Relaxed structures from a DFT study of C on As's site at the As core of the Lomer edge dislocation in GaAs (F-43m)

They can include metastable forms and reference structures, such as a clean host or a free molecule. Learned potentials proposed many of the starting structures, and made any amorphous part.

Carriers that the clean core traps (280 As and 280 Ga atoms, charge +2), relaxed in r2SCAN:
560
Lattice="19.9079 -20.1493 -2.0116 19.9108 20.1493 1.9971 0 0 16.0337" pbc="T T T"
Ga 19.947 -18.002 -0.01
As 22.042 -16.566 -0.013
As 18.071 -16.507 -0.011
Ga 20.448 -12.25 -0.012
Ga 24.439 -12.288 -0.013
Ga 16.554 -12.136 -0.01
Ga 12.636 -11.97 -0.007
As 26.516 -10.888 -0.012
As 18.539 -10.75 -0.011
As 22.461 -10.815 -0.013
As 10.618 -10.665 -0.005
As 14.643 -10.67 -0.01
Ga 8.62 -6.669 -0.001
Ga 12.604 -6.67 -0.009
Ga 16.513 -6.56 -0.01
Ga 20.384 -6.477 -0.011
Ga 24.389 -6.471 -0.011
Ga 28.474 -6.381 -0.011
Ga 32.581 -6.382 -0.011
As 10.615 -5.363 -0.004
As 6.713 -5.223 -0.001
As 14.514 -5.222 -0.007
As 18.37 -5.035 -0.009
As 22.33 -5.026 -0.009
As 26.364 -4.975 -0.011
As 34.689 -4.976 -0.012
As 30.527 -4.856 -0.012
Ga 9.39 -1.243 -0.005
Ga 11.825 -1.246 -0.002
Ga 5.541 -0.824 -0.003
Ga 15.68 -0.824 -0.005
Ga 1.53 -0.742 -0.002
Ga 19.7 -0.742 -0.007
Ga 23.738 -0.698 -0.009
Ga 37.316 -0.697 -0.015
Ga 27.827 -0.619 -0.01
Ga 33.23 -0.618 -0.013
As 19.547 -19.401 1.994
Ga 18.294 -15.093 1.993
Ga 22.261 -15.143 1.992
As 20.331 -13.672 1.992
As 24.349 -13.742 1.991
As 16.479 -13.512 1.994
Ga 18.545 -9.358 1.993
Ga 22.466 -9.37 1.992
Ga 26.507 -9.398 1.993
Ga 10.616 -9.323 1.999
Ga 14.639 -9.326 1.994
As 8.605 -8.01 2.003
As 12.63 -8.011 1.996
As 16.59 -7.928 1.994
As 20.483 -7.899 1.994
As 24.472 -7.93 1.993
As 28.515 -7.878 1.993
Ga 10.604 -4.033 2
Ga 6.828 -3.863 2.005
Ga 14.39 -3.862 1.995
Ga 18.171 -3.625 1.995
Ga 22.143 -3.596 1.995
Ga 26.23 -3.52 1.994
Ga 34.825 -3.521 1.992
Ga 30.529 -3.363 1.993
As 8.781 -2.519 1.996
As 12.438 -2.52 2.006
As 5.105 -2.214 2.001
As 16.119 -2.213 1.999
As 20.058 -2.145 1.997
As 24.067 -2.115 1.996
As 36.984 -2.115 1.989
As 28.23 -2.021 1.993
As 32.825 -2.021 1.99
Ga 8.183 1.904 1.998
Ga 13.036 1.902 2.003
Ga 4.052 2.096 2
Ga 17.175 2.093 2
Ga 21.194 2.145 1.998
Ga 25.134 2.207 1.997
Ga 35.922 2.209 1.988
Ga 28.795 2.687 1.993
Ga 32.262 2.688 1.992
As 10.614 3.099 2.001
As 6.24 3.461 1.997
As 14.988 3.454 2.005
As 19.098 3.578 2.002
As 23.072 3.639 2
As 26.772 3.939 1.995
As 34.283 3.941 1.99
As 30.528 4.285 1.992
Ga 8.603 7.714 2
Ga 12.631 7.714 2.001
Ga 16.702 7.857 2.003
Ga 20.694 7.895 2.002
Ga 24.59 8.011 1.998
Ga 28.51 8.178 1.994
As 10.617 9.238 2
As 14.627 9.259 2.001
As 18.681 9.329 2.002
As 22.603 9.395 2
As 26.503 9.478 1.998
Ga 24.626 13.586 1.999
Ga 16.756 13.677 2
Ga 20.758 13.67 1.999
As 18.813 15.122 1.998
As 22.771 15.111 1.997
Ga 19.947 -18.002 3.998
As 22.042 -16.566 3.996
As 18.071 -16.507 3.997
Ga 20.448 -12.25 3.996
Ga 24.439 -12.288 3.995
Ga 16.554 -12.136 3.998
Ga 12.636 -11.97 4.001
As 26.516 -10.888 3.997
As 18.539 -10.75 3.997
As 22.461 -10.815 3.996
As 10.618 -10.665 4.003
As 14.643 -10.67 3.998
Ga 8.62 -6.669 4.008
Ga 12.604 -6.67 3.999
Ga 16.513 -6.56 3.998
Ga 20.384 -6.477 3.998
Ga 24.389 -6.471 3.997
Ga 28.474 -6.381 3.997
Ga 32.581 -6.382 3.997
As 10.615 -5.363 4.004
As 6.713 -5.223 4.008
As 14.514 -5.222 4.001
As 18.37 -5.035 4
As 22.33 -5.026 3.999
As 26.364 -4.975 3.998
As 34.689 -4.976 3.996
As 30.527 -4.856 3.997
Ga 9.39 -1.243 4.003
Ga 11.825 -1.246 4.007
Ga 5.541 -0.824 4.006
Ga 15.68 -0.824 4.003
Ga 1.531 -0.742 4.006
Ga 19.7 -0.742 4.001
Ga 23.738 -0.697 4
Ga 37.316 -0.697 3.993
Ga 27.828 -0.621 3.998
Ga 33.229 -0.62 3.995
As 7.74 0.521 4.001
As 13.484 0.517 4.01
As 3.668 0.694 4.004
As 17.561 0.691 4.005
As 21.594 0.747 4.003
As 25.63 0.822 4.001
As 35.425 0.823 3.992
As 29.285 1.35 3.997
As 31.772 1.35 3.996
Ga 10.615 4.63 4.005
Ga 6.406 4.905 4.002
Ga 14.822 4.901 4.007
Ga 18.878 5.002 4.006
Ga 22.85 5.053 4.004
Ga 26.681 5.311 3.999
Ga 34.376 5.312 3.994
Ga 30.529 5.584 3.996
As 8.583 6.207 4.004
As 12.649 6.206 4.005
As 16.79 6.401 4.008
As 20.811 6.472 4.006
As 24.666 6.636 4.002
As 28.518 6.845 3.998
As 32.538 6.846 3.994
Ga 10.618 10.743 4.005
Ga 14.637 10.751 4.005
Ga 18.676 10.776 4.006
Ga 22.597 10.788 4.005
Ga 26.504 10.823 4.002
As 16.671 12.216 4.004
As 20.659 12.247 4.004
As 24.552 12.219 4.003
As 12.629 12.27 4.005
Ga 22.966 16.522 4.002
Ga 19.001 16.553 4.002
As 21.082 18.003 3.999
As 19.547 -19.401 6.003
Ga 18.294 -15.093 6.001
Ga 22.261 -15.143 6
As 20.331 -13.672 6
As 24.349 -13.742 5.999
As 16.479 -13.512 6.003
Ga 18.545 -9.358 6.002
Ga 22.466 -9.37 6
Ga 26.507 -9.398 6.001
Ga 10.616 -9.323 6.007
Ga 14.639 -9.326 6.002
As 8.605 -8.01 6.012
As 12.63 -8.011 6.004
As 16.59 -7.928 6.003
As 20.483 -7.899 6.002
As 24.472 -7.93 6.001
As 28.515 -7.878 6.001
Ga 10.605 -4.033 6.008
Ga 6.828 -3.863 6.013
Ga 14.39 -3.862 6.004
Ga 18.171 -3.625 6.004
Ga 22.143 -3.596 6.003
Ga 26.23 -3.52 6.002
Ga 34.825 -3.521 6
Ga 30.529 -3.363 6.001
As 8.781 -2.519 6.005
As 12.438 -2.52 6.014
As 5.105 -2.214 6.009
As 16.119 -2.213 6.008
As 20.058 -2.146 6.006
As 24.067 -2.115 6.004
As 36.984 -2.115 5.998
As 28.229 -2.021 6.003
As 32.825 -2.021 6
Ga 8.183 1.904 6.006
Ga 13.037 1.902 6.012
Ga 4.052 2.096 6.009
Ga 17.175 2.093 6.009
Ga 21.194 2.145 6.007
Ga 25.134 2.207 6.005
Ga 35.922 2.21 5.996
Ga 28.795 2.687 6.001
Ga 32.262 2.688 6
As 10.614 3.099 6.009
As 6.24 3.461 6.006
As 14.988 3.454 6.013
As 19.098 3.578 6.011
As 23.072 3.639 6.008
As 26.772 3.94 6.003
As 34.283 3.941 5.998
As 30.528 4.285 6
Ga 8.603 7.714 6.008
Ga 12.631 7.713 6.009
Ga 16.702 7.857 6.011
Ga 20.694 7.895 6.01
Ga 24.59 8.011 6.007
Ga 28.51 8.178 6.002
As 10.617 9.238 6.009
As 14.627 9.259 6.01
As 18.681 9.329 6.011
As 22.603 9.395 6.009
As 26.503 9.478 6.006
Ga 24.626 13.586 6.008
Ga 16.756 13.677 6.008
Ga 20.758 13.67 6.008
As 18.813 15.122 6.006
As 22.771 15.111 6.006
Ga 19.947 -18.003 8.007
As 22.042 -16.566 8.004
As 18.071 -16.507 8.006
Ga 20.448 -12.25 8.005
Ga 24.439 -12.288 8.004
Ga 16.554 -12.136 8.007
Ga 12.636 -11.97 8.01
As 26.516 -10.888 8.005
As 18.539 -10.75 8.006
As 22.461 -10.815 8.004
As 10.618 -10.664 8.012
As 14.643 -10.67 8.007
Ga 8.62 -6.669 8.016
Ga 12.604 -6.67 8.007
Ga 16.513 -6.56 8.007
Ga 20.384 -6.477 8.006
Ga 24.389 -6.471 8.006
Ga 28.474 -6.381 8.006
Ga 32.581 -6.382 8.005
As 10.615 -5.363 8.013
As 6.713 -5.223 8.016
As 14.514 -5.222 8.01
As 18.37 -5.035 8.008
As 22.33 -5.026 8.007
As 26.364 -4.975 8.006
As 34.689 -4.976 8.004
As 30.527 -4.856 8.006
Ga 9.39 -1.243 8.012
Ga 11.825 -1.246 8.015
Ga 5.541 -0.824 8.014
Ga 15.68 -0.824 8.011
Ga 1.53 -0.742 8.015
Ga 19.7 -0.742 8.01
Ga 23.738 -0.698 8.008
Ga 37.316 -0.697 8.002
Ga 27.827 -0.619 8.007
Ga 33.23 -0.618 8.003
As 7.74 0.521 8.009
As 13.484 0.517 8.018
As 3.668 0.694 8.012
As 17.561 0.691 8.014
As 21.594 0.747 8.011
As 25.63 0.822 8.009
As 35.425 0.823 8.001
As 29.285 1.35 8.005
As 31.771 1.351 8.004
Ga 10.615 4.63 8.013
Ga 6.406 4.905 8.011
Ga 14.822 4.901 8.016
Ga 18.878 5.002 8.014
Ga 22.85 5.053 8.012
Ga 26.681 5.311 8.008
Ga 34.376 5.312 8.002
Ga 30.529 5.584 8.004
As 8.583 6.207 8.012
As 12.649 6.206 8.014
As 16.79 6.401 8.016
As 20.811 6.472 8.015
As 24.666 6.636 8.011
As 28.519 6.845 8.007
As 32.538 6.846 8.003
Ga 10.618 10.743 8.013
Ga 14.637 10.751 8.013
Ga 18.676 10.776 8.014
Ga 22.597 10.788 8.013
Ga 26.504 10.823 8.011
As 16.671 12.216 8.013
As 20.659 12.247 8.012
As 24.552 12.219 8.011
As 12.629 12.27 8.013
Ga 22.966 16.522 8.01
Ga 19.001 16.553 8.01
As 21.082 18.003 8.008
As 19.547 -19.401 10.011
Ga 18.294 -15.093 10.01
Ga 22.261 -15.143 10.009
As 20.331 -13.672 10.008
As 24.349 -13.742 10.008
As 16.479 -13.512 10.011
Ga 18.545 -9.358 10.01
Ga 22.466 -9.37 10.009
Ga 26.507 -9.398 10.009
Ga 10.616 -9.323 10.016
Ga 14.639 -9.326 10.01
As 8.605 -8.01 10.02
As 12.63 -8.011 10.012
As 16.59 -7.928 10.011
As 20.483 -7.898 10.011
As 24.472 -7.93 10.01
As 28.515 -7.879 10.01
Ga 10.604 -4.033 10.016
Ga 6.828 -3.863 10.022
Ga 14.39 -3.861 10.012
Ga 18.171 -3.625 10.012
Ga 22.142 -3.596 10.012
Ga 26.231 -3.521 10.01
Ga 34.825 -3.521 10.009
Ga 30.529 -3.363 10.01
As 8.781 -2.519 10.013
As 12.438 -2.52 10.023
As 5.105 -2.214 10.018
As 16.119 -2.213 10.016
As 20.058 -2.145 10.014
As 24.067 -2.115 10.012
As 36.984 -2.115 10.006
As 28.229 -2.021 10.011
As 32.825 -2.021 10.008
Ga 8.183 1.904 10.015
Ga 13.037 1.902 10.02
Ga 4.052 2.096 10.017
Ga 17.175 2.093 10.017
Ga 21.194 2.145 10.015
Ga 25.134 2.207 10.014
Ga 35.922 2.21 10.005
Ga 28.796 2.687 10.01
Ga 32.261 2.688 10.009
As 10.614 3.099 10.018
As 6.24 3.461 10.014
As 14.988 3.454 10.021
As 19.098 3.578 10.019
As 23.072 3.639 10.017
As 26.773 3.939 10.012
As 34.283 3.941 10.007
As 30.528 4.286 10.009
Ga 8.603 7.714 10.017
Ga 12.631 7.714 10.018
Ga 16.702 7.857 10.019
Ga 20.694 7.895 10.019
Ga 24.59 8.011 10.015
Ga 28.51 8.178 10.011
As 10.617 9.238 10.017
As 14.627 9.259 10.018
As 18.681 9.329 10.019
As 22.603 9.395 10.017
As 26.503 9.478 10.015
Ga 24.626 13.586 10.016
Ga 16.756 13.677 10.017
Ga 20.758 13.67 10.016
As 18.813 15.122 10.015
As 22.771 15.111 10.014
Ga 19.947 -18.003 12.015
As 22.042 -16.566 12.012
As 18.071 -16.507 12.014
Ga 20.448 -12.25 12.013
Ga 24.439 -12.288 12.012
Ga 16.554 -12.136 12.015
Ga 12.636 -11.97 12.018
As 26.516 -10.888 12.013
As 18.539 -10.75 12.014
As 22.46 -10.815 12.012
As 10.618 -10.664 12.02
As 14.643 -10.67 12.015
Ga 8.62 -6.669 12.024
Ga 12.604 -6.67 12.016
Ga 16.513 -6.56 12.015
Ga 20.384 -6.477 12.015
Ga 24.389 -6.471 12.014
Ga 28.474 -6.381 12.014
Ga 32.581 -6.382 12.014
As 10.615 -5.363 12.021
As 6.713 -5.223 12.024
As 14.514 -5.221 12.018
As 18.37 -5.035 12.016
As 22.33 -5.026 12.016
As 26.364 -4.975 12.014
As 34.689 -4.976 12.013
As 30.527 -4.856 12.014
Ga 9.39 -1.243 12.02
Ga 11.825 -1.246 12.024
Ga 5.541 -0.824 12.022
Ga 15.68 -0.824 12.02
Ga 1.53 -0.742 12.023
Ga 19.7 -0.742 12.018
Ga 23.738 -0.698 12.017
Ga 37.316 -0.697 12.01
Ga 27.827 -0.62 12.015
Ga 33.229 -0.619 12.012
As 7.74 0.521 12.018
As 13.484 0.517 12.026
As 3.668 0.694 12.021
As 17.561 0.691 12.022
As 21.594 0.747 12.019
As 25.63 0.821 12.018
As 35.425 0.823 12.009
As 29.285 1.35 12.014
As 31.772 1.351 12.013
Ga 10.615 4.63 12.022
Ga 6.406 4.905 12.019
Ga 14.822 4.901 12.024
Ga 18.878 5.002 12.023
Ga 22.85 5.053 12.021
Ga 26.681 5.311 12.016
Ga 34.376 5.312 12.01
Ga 30.529 5.584 12.013
As 8.583 6.207 12.021
As 12.649 6.206 12.022
As 16.79 6.401 12.025
As 20.811 6.472 12.023
As 24.666 6.636 12.019
As 28.519 6.845 12.015
As 32.538 6.846 12.011
Ga 10.618 10.743 12.021
Ga 14.637 10.751 12.022
Ga 18.677 10.776 12.023
Ga 22.597 10.788 12.021
Ga 26.504 10.823 12.019
As 16.671 12.216 12.021
As 20.659 12.247 12.02
As 24.553 12.218 12.02
As 12.629 12.27 12.021
Ga 22.966 16.522 12.018
Ga 19.001 16.553 12.019
As 21.082 18.003 12.016
As 19.547 -19.401 14.019
Ga 18.294 -15.093 14.018
Ga 22.261 -15.143 14.017
As 20.331 -13.672 14.017
As 24.349 -13.742 14.016
As 16.479 -13.512 14.019
Ga 18.545 -9.358 14.018
Ga 22.466 -9.37 14.017
Ga 26.507 -9.398 14.018
Ga 10.616 -9.323 14.024
Ga 14.639 -9.326 14.019
As 8.605 -8.01 14.029
As 12.63 -8.011 14.021
As 16.59 -7.928 14.019
As 20.483 -7.899 14.019
As 24.472 -7.93 14.018
As 28.515 -7.879 14.018
Ga 10.605 -4.033 14.025
Ga 6.828 -3.863 14.03
Ga 14.39 -3.862 14.021
Ga 18.171 -3.625 14.021
Ga 22.143 -3.596 14.02
Ga 26.231 -3.521 14.019
Ga 34.825 -3.521 14.017
Ga 30.529 -3.363 14.018
As 8.781 -2.519 14.022
As 12.438 -2.52 14.031
As 5.105 -2.214 14.026
As 16.119 -2.213 14.025
As 20.058 -2.145 14.022
As 24.067 -2.115 14.021
As 36.984 -2.115 14.015
As 28.229 -2.021 14.019
As 32.825 -2.021 14.016
Ga 8.182 1.904 14.023
Ga 13.037 1.902 14.028
Ga 4.052 2.096 14.025
Ga 17.175 2.093 14.026
Ga 21.194 2.145 14.023
Ga 25.134 2.207 14.022
Ga 35.922 2.21 14.013
Ga 28.796 2.687 14.018
Ga 32.261 2.688 14.017
As 10.614 3.099 14.026
As 6.24 3.461 14.023
As 14.988 3.454 14.03
As 19.098 3.578 14.028
As 23.072 3.639 14.025
As 26.773 3.939 14.02
As 34.283 3.941 14.015
As 30.528 4.286 14.017
Ga 8.603 7.714 14.025
Ga 12.631 7.714 14.026
Ga 16.702 7.857 14.028
Ga 20.694 7.895 14.027
Ga 24.59 8.011 14.023
Ga 28.51 8.178 14.019
As 10.617 9.238 14.026
As 14.627 9.259 14.026
As 18.681 9.329 14.027
As 22.603 9.395 14.025
As 26.503 9.478 14.023
Ga 24.626 13.586 14.024
Ga 16.756 13.677 14.025
Ga 20.758 13.67 14.025
As 18.813 15.122 14.023
As 22.771 15.111 14.022
As 7.74 0.521 16.026
As 13.484 0.517 16.035
As 3.668 0.694 16.029
As 17.561 0.691 16.03
As 21.594 0.747 16.028
As 25.63 0.822 16.026
As 35.425 0.823 16.018
As 29.285 1.35 16.023
As 31.771 1.351 16.021
Ga 10.615 4.63 16.03
Ga 6.406 4.905 16.028
Ga 14.822 4.901 16.033
Ga 18.878 5.002 16.031
Ga 22.85 5.053 16.029
Ga 26.681 5.311 16.024
Ga 34.376 5.312 16.019
Ga 30.529 5.584 16.022
As 8.583 6.207 16.029
As 12.649 6.206 16.031
As 16.79 6.401 16.033
As 20.811 6.472 16.032
As 24.666 6.636 16.027
As 28.519 6.845 16.023
As 32.538 6.846 16.019
Ga 10.618 10.743 16.03
Ga 14.637 10.751 16.03
Ga 18.677 10.776 16.031
Ga 22.597 10.788 16.03
Ga 26.504 10.823 16.027
As 16.671 12.216 16.03
As 20.659 12.247 16.029
As 24.552 12.219 16.028
As 12.629 12.27 16.03
Ga 22.966 16.522 16.027
Ga 19.001 16.553 16.027
As 21.082 18.003 16.025
